Relaxed surfaces of Ba8Ti6O21 (Pm)

Miller indices refer to the conventional cell with roughly a = 4.0 Å, b = 4.0 Å, c = 30.9 Å, beta = 90.3°. A slab's termination, or an adsorbate's site, needn't be the most stable one. Unless it was free, the lattice is the bulk crystal's, which may come from another functional.

A (001) slab (16 Ba, 42 O and 12 Ti atoms), relaxed in r2SCAN+rVV10+U with the first 44 atoms held:
70
Lattice="3.9874 0 0 0 7.9618 0 0 0 43.7698" pbc="T T F"
Ti 0.044 0 13.837
Ti 0.044 3.981 13.837
O 1.957 0 13.921
O 3.967 1.99 13.921
O 1.957 3.981 13.921
O 3.967 5.971 13.921
Ba 2 1.99 15.869
Ba 2 5.971 15.869
O 3.972 0 15.968
O 3.972 3.981 15.968
Ti 0.02 0 17.889
O 1.97 0 17.947
O 3.974 1.99 17.947
Ti 0.02 3.981 17.889
O 1.97 3.981 17.947
O 3.974 5.971 17.947
Ba 1.993 1.99 19.779
Ba 1.993 5.971 19.779
O 3.974 0 19.957
O 3.974 3.981 19.957
Ba 0.001 0 22.581
O 1.978 1.99 22.639
Ba 0.001 3.981 22.581
O 1.978 5.971 22.639
Ti 2.017 1.99 24.499
Ti 2.017 5.971 24.499
O 1.974 0 24.588
O 3.956 1.99 24.587
O 1.974 3.981 24.588
O 3.956 5.971 24.587
Ba 0.003 0 26.582
Ba 0.003 3.981 26.582
O 1.969 1.99 26.656
O 1.969 5.971 26.656
Ti 2.033 1.99 28.538
Ti 2.033 5.971 28.538
O 1.959 0 28.627
O 3.932 1.99 28.633
O 1.959 3.981 28.627
O 3.932 5.971 28.633
Ba 3.986 0 30.609
Ba 3.986 3.981 30.609
O 1.958 1.99 30.669
O 1.958 5.971 30.669
O 3.986 -0.001 7.932
O 3.986 3.982 7.932
Ba 1.995 1.99 7.953
Ba 1.995 5.971 7.953
Ti 0.003 0 9.805
Ti 0.003 3.981 9.805
O 1.992 0 9.858
O 0.001 1.99 9.858
O 1.992 3.981 9.858
O 0.001 5.971 9.859
O 3.979 0 11.927
Ba 2.003 1.99 11.897
O 3.979 3.981 11.927
Ba 2.003 5.971 11.896
O 1.932 0.032 32.594
Ti 2.052 1.95 32.565
Ti 2.06 5.933 32.569
O 3.895 2.011 32.704
O 1.943 4.012 32.718
O 3.896 5.994 32.697
O 1.766 1.749 34.624
O 1.758 6.236 34.603
Ba 3.749 0.004 34.805
Ba 0.395 3.986 34.949
O 2.507 2.296 35.729
O 2.505 5.684 35.706

A (001) slab (8 Ba, 21 O and 6 Ti atoms), relaxed in r2SCAN+rVV10+U with the first 21 atoms held:
35
Lattice="3.9809 0 0 0 3.9874 0 0 0 43.7309" pbc="T T F"
O 0 1.959 13.947
Ti 1.99 2.033 13.857
O 1.99 3.932 13.952
Ba 0 3.986 15.928
O 1.99 1.958 15.988
Ti 1.99 2.032 17.869
O 0 1.941 17.956
O 1.99 3.904 18.032
O 1.99 1.743 19.944
Ba 0 3.91 20.077
O 1.99 2.511 21.189
O 0 0.145 23.806
Ba 1.99 2.13 23.774
Ti 0 0.137 25.653
O 1.99 0.144 25.747
O 0 2.139 25.749
Ba 1.99 2.144 27.75
O 0 0.134 27.825
Ti 0 0.186 29.71
O 1.99 0.122 29.795
O 0 2.098 29.795
O 1.99 1.981 7.956
Ba 0 3.977 7.978
Ti 1.99 1.985 9.825
O 0 1.983 9.886
O 1.99 3.974 9.885
Ba 0 3.987 11.921
O 1.99 1.972 11.96
O 0 0.128 31.789
Ba 1.99 2.139 31.751
Ti 0 0.146 33.802
O 1.99 0.134 33.803
O 0 2.123 33.804
O 0 0.131 35.723
Ba 1.99 2.134 35.684

A (110) slab (32 Ba, 84 O and 24 Ti atoms), relaxed in r2SCAN+rVV10+U with the first 58 atoms held:
140
Lattice="5.6345 0 0 0.1004 30.5546 0 0 0 27.0774" pbc="T T F"
O 3.174 27.988 11.818
Ba 2.804 0.017 12.096
O 5.627 0.049 12.09
Ti 5.622 1.896 12.102
Ba 2.814 3.993 12.099
O 5.62 4.068 12.111
Ti 0.022 5.954 12.08
Ba 2.813 7.986 12.114
O 5.614 8.085 12.129
Ti 5.639 10.007 12.111
Ba 2.808 11.896 12.131
O 5.616 12.074 12.141
Ba 5.626 14.698 12.14
Ti 2.824 16.616 12.13
Ti 2.836 20.655 12.132
Ti 2.835 24.667 12.146
O 2.797 14.757 12.152
Ba 5.627 18.699 12.151
O 2.791 18.773 12.171
Ba 5.624 22.726 12.167
O 2.783 22.786 12.192
Ba 5.57 26.874 12.235
O 2.631 26.741 12.356
O 1.399 1.986 13.505
O 4.217 1.988 13.505
O 1.383 6.034 13.534
O 4.188 6.034 13.547
O 1.388 10.06 13.543
O 4.198 10.059 13.55
O 1.375 16.7 13.578
O 4.201 16.7 13.569
O 1.358 20.745 13.608
O 4.189 20.74 13.593
O 4.177 24.749 13.619
O 1.338 24.825 13.641
O 0.352 27.979 14.635
O 2.805 0.04 14.907
Ba 5.617 0.008 14.913
Ti 2.8 1.887 14.919
Ba 5.626 3.984 14.916
O 2.798 4.059 14.928
Ti 2.835 5.945 14.897
Ba 5.625 7.977 14.931
O 2.792 8.076 14.947
Ti 2.817 9.997 14.928
Ba 5.62 11.887 14.949
Ti 5.637 16.607 14.947
Ti 5.648 20.646 14.949
O 2.794 12.065 14.958
Ba 2.804 14.689 14.957
O 5.609 14.747 14.969
Ba 2.806 18.69 14.968
O 5.603 18.764 14.988
Ba 2.803 22.717 14.984
O 5.595 22.777 15.009
Ti 5.647 24.657 14.963
Ba 2.748 26.865 15.052
O 5.444 26.732 15.174
O 1.413 6.089 8.038
O 4.219 6.109 8.053
O 1.401 16.583 8.148
O 4.264 16.598 8.143
O 1.401 20.693 8.138
O 4.3 20.681 8.123
O 4.382 10.147 8.17
O 1.408 24.933 8.277
O 4.356 24.989 8.284
O 2.711 0.735 8.445
Ba 2.872 22.703 8.74
Ba 2.836 18.659 8.924
Ba 5.624 4.32 9.033
O 2.813 3.888 9.125
Ti 2.81 6.218 9.083
Ba 5.649 8.016 9.053
Ba 2.832 14.784 9.132
Ba 0.127 30.524 9.14
Ti 3.095 10.092 9.348
Ba 0.057 12.084 9.275
Ti 5.651 16.642 9.267
Ti 5.669 20.604 9.268
Ba 2.894 26.728 9.253
O 2.739 8.171 9.358
O 2.669 11.94 9.374
Ti 5.705 24.506 9.363
Ti 2.8 2.142 9.509
O 5.652 18.673 9.539
O 5.646 22.706 9.51
O 5.622 14.643 9.614
O 5.127 28.14 9.765
O 0.877 28.281 10.029
O 1.358 1.926 10.65
O 4.266 1.889 10.619
O 1.392 5.981 10.815
O 4.243 6.012 10.813
O 1.263 10.064 10.759
O 4.153 10.08 10.871
O 1.417 16.682 10.932
O 4.199 16.689 10.923
O 4.203 20.754 10.927
O 1.404 20.75 10.956
O 1.348 24.886 10.962
O 4.201 24.926 10.952
O 1.389 1.962 16.277
O 4.23 1.993 16.291
O 1.307 10.013 16.349
O 4.165 6.047 16.457
O 1.443 6.08 16.514
O 4.221 20.61 16.475
O 1.382 24.795 16.458
O 4.075 10.023 16.59
O 1.345 16.7 16.601
O 4.312 16.7 16.633
O 4.268 24.761 16.713
O 1.374 20.866 16.967
Ti 5.599 6.201 17.59
Ba 5.622 27.565 17.622
O 5.641 30.071 17.551
Ti 2.821 16.628 17.654
Ti 2.714 25.17 17.67
Ba 2.801 8.059 17.78
Ti 0.199 10.059 17.781
Ba 2.82 11.929 17.792
O 5.529 12.032 17.805
Ba 5.627 14.52 17.826
Ti 3.006 20.43 17.812
O 2.673 27.027 17.828
Ba 2.821 30.491 17.791
Ti 5.537 1.436 17.868
Ba 5.677 18.764 17.859
Ba 2.75 3.614 18.04
O 5.509 8.08 18.062
O 2.813 14.861 18.115
Ba 5.655 22.958 18.1
O 2.827 18.549 18.152
O 5.575 4.876 18.671
O 1.305 1.696 18.902
O 4.154 1.664 18.925
O 1.519 10.12 18.97
O 2.298 24.083 18.959
O 3.864 21.172 19.1
